Relaxed structures: F-43m SiC(110) on P212121 KAs(001)

6 cells of SiC(110) on 2 of KAs(001), with [1-10] along [100]; the film is strained by +4.0% and +1.7% in the plane and −0.5% along its normal. The learned potential PET-MAD placed the film on the substrate, for up to three pairs of terminations. DFT then relaxed up to 6 Å on each side of the interface, with the rest of the substrate held and the rest of the film rigid, and the same atoms of each slab alone.

The interface (32 As, 72 C, 32 K and 72 Si atoms), relaxed in r2SCAN+rVV10:
208
Lattice="6.4013 0 0 0 13.2668 0 0 0 53.76" pbc="T T F"
K 4.195 2.47 6.607
K 4.195 9.103 6.607
As 1.051 2.151 7.686
As 1.051 8.785 7.686
K 5.985 5.923 8.082
K 5.985 12.556 8.082
As 2.663 0.422 8.531
As 2.663 7.055 8.531
As 5.836 2.9 9.402
As 5.836 9.533 9.402
K 2.613 4.042 9.916
K 2.613 10.675 9.916
As 4.288 1.169 10.279
As 4.288 7.802 10.279
K 1.107 0.986 11.439
K 1.107 7.62 11.439
K 5.315 4.332 12.285
K 5.315 10.965 12.285
As 2.109 4.491 13.448
As 2.109 11.124 13.448
K 3.821 0.719 13.802
K 3.821 7.353 13.802
As 0.594 6.214 14.386
As 0.594 12.848 14.386
As 3.795 3.736 15.14
As 3.795 10.369 15.14
K 0.62 2.598 15.723
K 0.62 9.231 15.723
As 5.31 5.459 16.077
As 5.31 12.092 16.077
K 2.114 5.618 17.24
K 2.114 12.252 17.24
K 4.287 2.302 18.061
K 4.287 8.935 18.061
As 1.091 2.142 19.224
As 1.091 8.776 19.224
K 5.781 5.914 19.577
K 5.781 12.548 19.577
As 2.607 0.419 20.161
As 2.607 7.053 20.161
As 5.807 2.897 20.915
As 5.807 9.531 20.915
K 2.58 4.036 21.499
K 2.58 10.669 21.499
As 4.292 1.174 21.853
As 4.292 7.808 21.853
K 1.087 1.015 23.015
K 1.087 7.648 23.015
K 5.156 4.46 23.735
K 5.465 10.547 24.084
As 1.948 4.512 24.903
K 3.972 0.504 25.03
As 2.315 10.914 25.256
K 3.634 7.404 25.781
As 0.74 12.689 25.948
As 0.362 6.051 26.046
As 3.579 3.419 26.426
K 0.264 2.425 27.071
As 3.875 10.487 27.101
As 5.059 5.05 27.634
As 5.322 12.446 27.668
K 0.672 9.532 27.861
K 2.657 0.738 28.338
K 2.035 5.292 28.478
C 0.722 2.388 30.215
Si 5.53 12.041 30.226
C 3.926 2.383 30.283
Si 5.507 3.336 30.275
C 3.871 6.841 30.348
C 0.699 6.872 30.345
C 0.73 11.111 30.306
C 3.919 11.144 30.336
Si 2.327 3.148 30.575
Si 2.301 7.687 30.615
Si 5.479 7.653 30.559
Si 2.316 11.898 30.57
C 2.318 0.116 31.72
C 5.526 0.091 31.683
Si 0.696 1.185 31.682
Si 3.948 1.179 31.708
C 5.509 4.554 31.744
C 2.301 4.564 31.769
Si 0.691 5.633 31.761
Si 3.911 5.619 31.76
C 5.508 8.98 31.837
Si 0.705 10.043 31.8
Si 3.922 10.049 31.8
C 2.312 9.004 31.87
C 0.712 2.287 33.292
C 3.916 2.28 33.313
Si 2.313 3.378 33.334
Si 5.513 3.381 33.292
C 3.911 6.71 33.35
C 0.709 11.154 33.349
C 3.917 11.162 33.349
Si 2.312 12.248 33.332
Si 5.519 12.25 33.289
C 0.711 6.714 33.35
Si 2.313 7.808 33.377
Si 5.51 7.805 33.366
C 5.516 0.098 34.837
Si 0.706 1.194 34.847
C 5.511 4.502 34.84
C 2.311 0.107 34.851
Si 3.921 1.189 34.858
C 2.31 4.514 34.854
Si 0.704 5.6 34.868
Si 3.917 5.599 34.868
C 5.511 8.946 34.868
C 2.314 8.952 34.873
Si 0.708 10.044 34.87
Si 3.917 10.049 34.868
C 0.713 2.312 36.395
C 3.914 2.312 36.395
Si 2.313 3.403 36.394
Si 5.513 3.403 36.394
C 0.713 6.734 36.395
C 3.914 6.734 36.395
Si 2.313 7.825 36.394
Si 5.513 7.825 36.394
C 0.713 11.156 36.395
C 3.914 11.156 36.395
Si 2.313 12.247 36.394
Si 5.513 12.247 36.394
C 2.313 0.1 37.926
C 5.514 0.1 37.926
Si 0.712 1.192 37.926
Si 3.913 1.192 37.926
C 2.313 4.523 37.926
C 5.514 4.523 37.926
Si 0.712 5.614 37.926
Si 3.913 5.614 37.926
C 2.313 8.945 37.926
C 5.514 8.945 37.926
Si 0.712 10.036 37.926
Si 3.913 10.036 37.926
C 0.713 2.312 39.457
C 3.914 2.312 39.457
Si 2.313 3.403 39.457
Si 5.513 3.403 39.457
C 0.713 6.734 39.457
C 3.914 6.734 39.457
Si 2.313 7.825 39.457
Si 5.513 7.825 39.457
C 0.713 11.156 39.457
C 3.914 11.156 39.457
Si 2.313 12.247 39.457
Si 5.513 12.247 39.457
C 2.313 0.1 40.988
C 5.514 0.1 40.988
Si 0.712 1.192 40.988
Si 3.913 1.192 40.988
C 2.313 4.523 40.988
C 5.514 4.523 40.988
Si 0.712 5.614 40.988
Si 3.913 5.614 40.988
C 2.313 8.945 40.988
C 5.514 8.945 40.988
Si 0.712 10.036 40.988
Si 3.913 10.036 40.988
C 0.712 2.316 42.518
C 3.912 2.316 42.518
Si 2.312 3.405 42.517
Si 5.513 3.405 42.517
C 0.712 6.738 42.518
C 3.912 6.738 42.518
Si 2.312 7.827 42.517
Si 5.513 7.827 42.517
C 0.712 11.16 42.518
C 3.912 11.16 42.518
Si 2.312 12.25 42.517
Si 5.513 12.25 42.517
C 2.312 0.095 44.049
C 5.512 0.095 44.049
Si 0.712 1.188 44.026
Si 3.912 1.188 44.026
C 2.312 4.518 44.049
C 5.512 4.518 44.049
Si 0.712 5.611 44.026
Si 3.912 5.611 44.026
C 2.312 8.94 44.049
C 5.512 8.94 44.049
Si 0.712 10.033 44.026
Si 3.912 10.033 44.026
C 0.712 2.349 45.605
C 3.912 2.349 45.605
Si 2.312 3.405 45.625
Si 5.513 3.405 45.625
C 0.712 6.771 45.605
C 3.912 6.771 45.605
Si 2.312 7.827 45.625
Si 5.513 7.827 45.625
C 0.712 11.193 45.605
C 3.912 11.193 45.605
Si 2.312 12.249 45.625
Si 5.513 12.249 45.625
Si 0.709 0.968 46.841
Si 3.91 0.968 46.841
Si 0.709 5.39 46.841
Si 3.91 5.39 46.841
Si 0.709 9.813 46.841
Si 3.91 9.813 46.841
C 2.312 0.183 47.04
C 5.513 0.183 47.04
C 2.312 4.606 47.04
C 5.513 4.606 47.04
C 2.312 9.028 47.04
C 5.513 9.028 47.04

The strained slab of F-43m SiC(110) alone (72 C and 72 Si atoms), relaxed in r2SCAN+rVV10:
144
Lattice="6.4013 0 0 0 13.2668 0 0 0 30.24" pbc="T T F"
C 3.938 11.131 6.75
C 0.738 2.286 6.75
C 3.938 2.286 6.75
C 0.738 6.708 6.75
C 3.938 6.708 6.75
C 0.738 11.13 6.75
Si 2.338 3.095 6.946
Si 5.539 3.095 6.946
Si 2.338 7.517 6.946
Si 5.539 7.517 6.946
Si 2.338 11.939 6.946
Si 5.539 11.939 6.946
C 2.338 0.038 8.202
C 5.539 0.037 8.201
Si 0.738 1.096 8.172
Si 3.938 1.097 8.172
C 2.338 4.46 8.202
C 5.539 4.46 8.202
Si 0.738 5.519 8.172
Si 3.938 5.519 8.173
C 2.338 8.883 8.201
C 5.539 8.882 8.201
Si 0.738 9.941 8.172
Si 3.939 9.941 8.172
C 0.738 2.201 9.759
C 3.938 2.201 9.76
Si 2.338 3.295 9.769
Si 5.539 3.295 9.77
C 0.738 6.624 9.759
C 3.938 6.624 9.759
Si 2.338 7.718 9.769
Si 5.539 7.718 9.769
C 0.738 11.046 9.759
C 3.939 11.046 9.76
Si 2.338 12.14 9.769
Si 5.539 12.14 9.769
C 2.338 0.004 11.289
C 5.539 0.004 11.289
Si 0.738 1.096 11.287
Si 3.938 1.096 11.287
C 2.338 4.426 11.289
C 5.539 4.426 11.29
Si 0.738 5.519 11.287
Si 3.938 5.519 11.287
C 2.338 8.848 11.289
C 5.539 8.849 11.289
Si 0.738 9.941 11.287
Si 3.938 9.941 11.287
C 0.738 2.211 12.823
C 3.939 2.211 12.823
Si 2.338 3.303 12.823
Si 5.539 3.303 12.823
C 0.738 6.634 12.823
C 3.939 6.634 12.823
Si 2.338 7.725 12.823
Si 5.539 7.725 12.823
C 0.738 11.056 12.823
C 3.939 11.056 12.823
Si 2.338 12.147 12.823
Si 5.539 12.147 12.823
C 2.339 0 14.355
C 5.539 0 14.355
Si 0.738 1.091 14.354
Si 3.938 1.091 14.354
C 2.339 4.423 14.355
C 5.539 4.423 14.355
Si 0.738 5.514 14.354
Si 3.938 5.514 14.354
C 2.339 8.845 14.355
C 5.539 8.845 14.355
Si 0.738 9.936 14.354
Si 3.938 9.936 14.354
C 0.738 2.211 15.886
C 3.939 2.211 15.886
Si 2.338 3.303 15.885
Si 5.539 3.303 15.885
C 0.738 6.634 15.886
C 3.939 6.634 15.886
Si 2.338 7.725 15.885
Si 5.539 7.725 15.885
C 0.738 11.056 15.886
C 3.939 11.056 15.886
Si 2.338 12.147 15.885
Si 5.539 12.147 15.885
C 2.339 0 17.417
C 5.539 0 17.417
Si 0.738 1.091 17.416
Si 3.938 1.091 17.416
C 2.339 4.423 17.417
C 5.539 4.423 17.417
Si 0.738 5.514 17.416
Si 3.938 5.514 17.416
C 2.339 8.845 17.417
C 5.539 8.845 17.417
Si 0.738 9.936 17.416
Si 3.938 9.936 17.416
C 0.737 2.216 18.947
C 3.938 2.216 18.947
Si 2.337 3.305 18.946
Si 5.538 3.305 18.946
C 0.737 6.638 18.947
C 3.938 6.638 18.947
Si 2.337 7.727 18.946
Si 5.538 7.727 18.946
C 0.737 11.06 18.947
C 3.938 11.06 18.947
Si 2.337 12.149 18.946
Si 5.538 12.149 18.946
Si 0.737 1.088 20.455
Si 3.938 1.088 20.455
C 2.337 4.417 20.478
C 5.538 4.417 20.478
Si 0.737 5.511 20.455
Si 3.938 5.511 20.455
C 2.337 8.84 20.478
C 5.538 8.84 20.478
Si 0.737 9.933 20.455
Si 3.938 9.933 20.455
C 2.337 13.262 20.478
C 5.538 13.262 20.478
C 0.737 2.248 22.033
C 3.938 2.248 22.033
C 0.737 6.671 22.033
C 3.938 6.671 22.033
C 0.737 11.093 22.033
C 3.938 11.093 22.033
Si 2.337 3.304 22.053
Si 5.538 3.304 22.053
Si 2.337 7.727 22.053
Si 5.538 7.727 22.053
Si 2.337 12.149 22.053
Si 5.538 12.149 22.053
Si 0.735 0.868 23.27
Si 3.935 0.868 23.27
Si 0.735 5.29 23.27
Si 3.935 5.29 23.27
Si 0.735 9.712 23.27
Si 3.935 9.712 23.27
C 2.337 0.083 23.469
C 5.538 0.083 23.469
C 2.337 4.505 23.469
C 5.538 4.505 23.469
C 2.337 8.928 23.469
C 5.538 8.928 23.469
